Relaxed structures: Fm-3m CdF2(110) on P21/c Ba2TiO4(10-1)

4 cells of CdF2(110) on 1 of Ba2TiO4(10-1), with [1-10] along [010]; the film is strained by +0.6% and −2.4% in the plane and +0.9% along its normal. The learned potential PET-MAD placed the film on the substrate, for up to three pairs of terminations. DFT then relaxed up to 6 Å on each side of the interface, with the rest of the substrate held and the rest of the film rigid, and the same atoms of each slab alone.

The interface (24 Ba, 40 Cd, 80 F, 48 O and 12 Ti atoms), relaxed in r2SCAN+rVV10:
204
Lattice="7.6536 0 0 0 10.497 0 0 0 50.4" pbc="T T F"
O 0.936 0.413 6.782
O 4.827 2.398 6.898
Ba 2.191 2.599 7.26
O 3.703 9.778 7.503
Ba 6.048 0.283 7.726
O 7.555 3.457 7.94
O 5.271 5.269 7.908
Ti 5.717 3.523 7.984
Ti 1.97 10.087 7.996
Ba 3.798 7.308 8.194
Ba 0.019 6.218 8.43
O 1.312 8.497 8.569
O 1.928 0.828 9.363
O 2.398 5.77 9.623
O 5.297 2.916 9.652
O 5.892 7.609 9.689
O 6.219 10.436 10.535
Ba 0.02 2.288 10.824
O 7.563 5.057 10.849
Ba 4.984 5.149 10.996
Ti 5.535 8.811 11.003
Ba 3.81 1.307 11.206
Ti 1.672 5.25 11.192
Ba 1.205 8.904 11.192
O 3.757 8.923 11.208
O 2.439 3.667 11.639
O 2.032 6.476 12.489
O 1.341 0.73 12.623
O 6.312 8.313 12.588
O 5.622 2.567 12.721
O 5.209 5.358 13.662
O 3.91 0.063 13.919
Ba 6.448 0.152 14.025
Ba 3.83 7.769 13.981
Ti 5.966 3.741 14.065
Ti 2.139 0.236 14.187
Ba 2.622 3.825 14.228
O 0.083 3.913 14.334
Ba 0.004 6.705 14.272
O 1.383 9.116 14.591
O 1.795 1.409 15.532
O 5.168 3.247 15.63
O 2.486 6.16 15.665
O 5.859 7.997 15.763
O 6.271 0.291 16.704
Ba 7.65 2.702 17.023
O 7.57 5.494 16.962
Ba 5.032 5.582 17.067
Ti 5.514 9.171 17.108
Ti 1.687 5.666 17.23
Ba 3.823 1.638 17.314
Ba 1.205 9.255 17.27
O 3.744 9.344 17.376
O 2.444 4.049 17.633
O 2.032 6.84 18.574
O 1.341 1.093 18.707
O 6.312 8.677 18.672
O 5.622 2.931 18.806
O 5.244 5.746 19.685
O 3.889 0.447 19.956
Ba 6.44 0.475 20.092
Ti 5.994 4.141 20.113
Ba 3.797 8.125 20.077
Ba 2.688 4.216 20.244
Ti 2.144 0.631 20.287
O 0.109 4.31 20.414
Ba 0.005 7.104 20.438
O 1.383 9.53 20.751
O 1.883 1.896 21.595
O 5.24 3.637 21.684
O 5.76 8.581 21.685
O 2.65 6.259 21.89
O 6.385 0.701 22.846
Ba 0.029 3.158 22.936
O 0.055 5.93 23.071
Ti 5.461 9.636 23.126
Ba 3.912 2.132 23.284
O 3.739 10.08 23.277
Ti 1.8 6.053 23.477
Ba 5.154 6.253 23.541
Ba 1.189 9.799 23.535
O 2.418 4.423 24.17
O 2.34 7.531 24.393
O 6.227 8.576 24.402
F 5.658 3.828 24.573
F 1.492 1.699 24.769
Cd 2.327 3.33 26.052
F 4.195 2.03 26.285
F 4.644 6.377 26.261
F 0.625 9.725 26.329
Cd 2.395 8.162 26.39
Cd 6.003 3.212 26.546
F 0.43 6.893 26.488
Cd 6.282 8.296 26.459
F 4.242 9.399 26.567
F 0.338 3.988 26.669
Cd 4.224 0.448 28.129
F 6.303 1.747 28.14
F 2.221 1.801 28.073
F 2.62 4.382 28.052
Cd 0.504 0.373 28.248
Cd 0.489 5.67 28.259
F 2.419 7.003 28.323
F 6.239 9.685 28.3
F 6.055 4.423 28.371
Cd 4.314 5.829 28.369
F 6.221 7.052 28.383
F 2.366 9.616 28.356
F 4.292 1.771 30.021
Cd 2.389 3.051 30.072
F 0.515 4.353 30.084
F 0.463 1.756 30.159
Cd 6.207 3.047 30.186
F 4.254 4.377 30.218
F 0.492 6.982 30.192
Cd 2.384 8.342 30.21
Cd 6.218 8.365 30.201
F 0.468 9.632 30.219
F 4.308 9.688 30.176
F 4.296 7.062 30.251
Cd 0.468 0.452 32.079
Cd 4.295 0.452 32.079
F 2.382 1.765 32.079
F 6.209 1.765 32.079
F 2.382 4.389 32.079
F 6.209 4.389 32.079
Cd 0.468 5.701 32.079
Cd 4.295 5.701 32.079
F 2.382 7.013 32.079
F 6.209 7.013 32.079
F 2.382 9.637 32.079
F 6.209 9.637 32.079
F 0.468 1.765 33.997
F 4.295 1.765 33.997
Cd 2.382 3.077 33.997
Cd 6.209 3.077 33.997
F 0.468 4.389 33.997
F 4.295 4.389 33.997
F 0.468 7.013 33.997
F 4.295 7.013 33.997
Cd 2.382 8.325 33.997
Cd 6.209 8.325 33.997
F 0.468 9.637 33.997
F 4.295 9.637 33.997
Cd 0.468 0.452 35.915
Cd 4.295 0.452 35.915
F 2.382 1.765 35.915
F 6.209 1.765 35.915
F 2.382 4.389 35.915
F 6.209 4.389 35.915
Cd 0.468 5.701 35.915
Cd 4.295 5.701 35.915
F 2.382 7.013 35.915
F 6.209 7.013 35.915
F 2.382 9.637 35.915
F 6.209 9.637 35.915
F 0.468 1.765 37.833
F 4.295 1.765 37.833
Cd 2.382 3.077 37.833
Cd 6.209 3.077 37.833
F 0.468 4.389 37.833
F 4.295 4.389 37.833
F 0.468 7.013 37.833
F 4.295 7.013 37.833
Cd 2.382 8.325 37.833
Cd 6.209 8.325 37.833
F 0.468 9.637 37.833
F 4.295 9.637 37.833
Cd 0.469 0.453 39.717
Cd 4.296 0.453 39.717
F 2.384 4.385 39.748
F 6.21 4.385 39.748
Cd 0.469 5.702 39.717
Cd 4.296 5.702 39.717
F 2.384 9.633 39.748
F 6.21 9.633 39.748
F 2.383 1.769 39.75
F 6.209 1.769 39.75
F 2.383 7.018 39.75
F 6.209 7.018 39.75
F 0.469 1.782 41.614
F 4.296 1.782 41.614
F 0.471 4.37 41.614
F 4.298 4.37 41.614
F 0.469 7.031 41.614
F 4.296 7.031 41.614
F 0.471 9.618 41.614
F 4.298 9.618 41.614
Cd 2.383 3.077 41.736
Cd 6.21 3.077 41.736
Cd 2.383 8.326 41.736
Cd 6.21 8.326 41.736
Cd 0.47 0.451 43.425
Cd 4.297 0.451 43.425
Cd 0.47 5.699 43.425
Cd 4.297 5.699 43.425
F 2.379 1.707 43.607
F 6.206 1.707 43.607
F 2.386 4.444 43.606
F 6.213 4.444 43.606
F 2.379 6.956 43.607
F 6.206 6.956 43.607
F 2.386 9.692 43.606
F 6.213 9.692 43.606

The strained slab of Fm-3m CdF2(110) alone (40 Cd and 80 F atoms), relaxed in r2SCAN+rVV10:
120
Lattice="7.6536 0 0 0 10.497 0 0 0 30.72" pbc="T T F"
F 0.467 1.8 6.726
F 4.294 1.801 6.727
F 0.466 4.313 6.725
F 4.293 4.314 6.726
F 0.467 7.05 6.726
F 4.294 7.049 6.724
F 0.466 9.562 6.724
F 4.293 9.562 6.725
Cd 2.379 3.057 6.896
Cd 6.207 3.057 6.896
Cd 2.379 8.306 6.896
Cd 6.207 8.305 6.898
Cd 0.467 0.433 8.595
Cd 4.293 0.433 8.596
Cd 0.467 5.681 8.595
Cd 4.293 5.681 8.595
F 2.381 1.728 8.699
F 6.207 1.728 8.7
F 2.38 4.385 8.7
F 6.205 4.386 8.7
F 2.38 6.978 8.699
F 6.207 6.975 8.701
F 2.38 9.634 8.699
F 6.207 9.635 8.701
F 0.466 1.741 10.565
F 4.294 1.741 10.566
Cd 2.38 3.057 10.601
Cd 6.207 3.057 10.601
F 0.467 4.373 10.566
F 4.293 4.373 10.565
F 0.468 6.989 10.565
F 4.293 6.989 10.566
Cd 2.38 8.306 10.601
Cd 6.207 8.305 10.601
F 0.466 9.623 10.565
F 4.294 9.622 10.565
Cd 0.467 0.433 12.484
Cd 4.293 0.433 12.484
F 2.38 1.745 12.484
F 6.207 1.745 12.484
F 2.38 4.369 12.484
F 6.207 4.369 12.484
Cd 0.467 5.681 12.484
Cd 4.293 5.681 12.484
F 2.38 6.994 12.484
F 6.207 6.994 12.484
F 2.38 9.618 12.484
F 6.207 9.618 12.484
F 0.467 1.745 14.402
F 4.293 1.745 14.402
Cd 2.38 3.057 14.402
Cd 6.207 3.057 14.402
F 0.467 4.369 14.402
F 4.293 4.369 14.402
F 0.467 6.994 14.402
F 4.293 6.994 14.402
Cd 2.38 8.306 14.402
Cd 6.207 8.306 14.402
F 0.467 9.618 14.402
F 4.293 9.618 14.402
Cd 0.467 0.433 16.32
Cd 4.293 0.433 16.32
F 2.38 1.745 16.32
F 6.207 1.745 16.32
F 2.38 4.369 16.32
F 6.207 4.369 16.32
Cd 0.467 5.681 16.32
Cd 4.293 5.681 16.32
F 2.38 6.994 16.32
F 6.207 6.994 16.32
F 2.38 9.618 16.32
F 6.207 9.618 16.32
F 0.467 1.745 18.237
F 4.293 1.745 18.237
Cd 2.38 3.057 18.237
Cd 6.207 3.057 18.237
F 0.467 4.369 18.237
F 4.293 4.369 18.237
F 0.467 6.994 18.237
F 4.293 6.994 18.237
Cd 2.38 8.306 18.237
Cd 6.207 8.306 18.237
F 0.467 9.618 18.237
F 4.293 9.618 18.237
Cd 0.468 0.434 20.121
Cd 4.295 0.434 20.121
Cd 0.468 5.682 20.121
Cd 4.295 5.682 20.121
F 2.381 1.75 20.155
F 6.208 1.75 20.155
F 2.382 4.365 20.153
F 6.209 4.365 20.153
F 2.381 6.998 20.155
F 6.208 6.998 20.155
F 2.382 9.614 20.153
F 6.209 9.614 20.153
F 0.467 1.763 22.019
F 4.294 1.763 22.019
F 0.469 4.351 22.018
F 4.296 4.351 22.018
F 0.467 7.011 22.019
F 4.294 7.011 22.019
F 0.469 9.599 22.018
F 4.296 9.599 22.018
Cd 2.381 3.058 22.141
Cd 6.208 3.058 22.141
Cd 2.381 8.306 22.141
Cd 6.208 8.306 22.141
Cd 0.469 0.431 23.829
Cd 4.295 0.431 23.829
Cd 0.469 5.68 23.829
Cd 4.295 5.68 23.829
F 2.377 1.688 24.011
F 6.204 1.688 24.011
F 2.385 4.424 24.01
F 6.211 4.424 24.01
F 2.377 6.936 24.011
F 6.204 6.936 24.011
F 2.385 9.673 24.01
F 6.211 9.673 24.01
